Relaxed surfaces of InP (F-43m)

Miller indices refer to the conventional cell with roughly a = 5.9 Å. A slab's termination, or an adsorbate's site, needn't be the most stable one. Unless it was free, the lattice is the bulk crystal's, which may come from another functional.

A (210) slab (24 In and 24 P atoms), relaxed in r2SCAN+rVV10:
48
Lattice="5.8857 0 0 0 13.1609 0 0 0 30.1331" pbc="T T F"
In 3.325 5.446 7.169
P 5.146 2.755 7.55
P 4.311 11.305 8.212
P 0.908 4.076 8.323
In 5.56 0.351 8.389
In 2.978 2.72 9.257
In 5.496 9.416 9.416
P 4.313 7.163 9.544
P 1.627 0.663 9.931
In 5.854 5.277 10.425
In 3.003 11.763 10.388
P 1.508 9.799 11.05
P 4.379 3.366 11.276
In 3.001 7.785 11.663
In 0.014 1.381 11.832
P 1.46 5.91 12.414
P 4.459 12.484 12.382
In 0.042 10.504 13.052
In 2.907 3.974 13.211
P 4.403 8.551 13.694
P 1.463 1.978 13.822
In 2.953 13.138 14.336
In 0.019 6.62 14.41
P 1.506 11.148 15.012
P 4.448 4.645 15.121
In 2.962 9.173 15.723
In 0.01 2.655 15.797
P 4.406 0.654 16.311
P 1.46 7.242 16.439
In 5.849 11.819 16.922
In 2.985 5.289 17.081
P 4.403 9.883 17.72
P 1.516 3.309 17.751
In 2.957 1.251 18.301
In 0.058 8.008 18.47
P 1.436 12.427 18.857
P 4.451 5.994 19.083
In 0.06 4.03 19.746
In 2.911 10.516 19.708
P 4.57 1.969 20.202
P 1.37 8.63 20.589
In 2.554 6.377 20.717
In 0.035 13.073 20.876
In 2.617 2.281 21.744
P 3.851 11.717 21.81
P 1.368 4.488 21.921
P 2.204 13.038 22.583
In 0.382 10.348 22.964
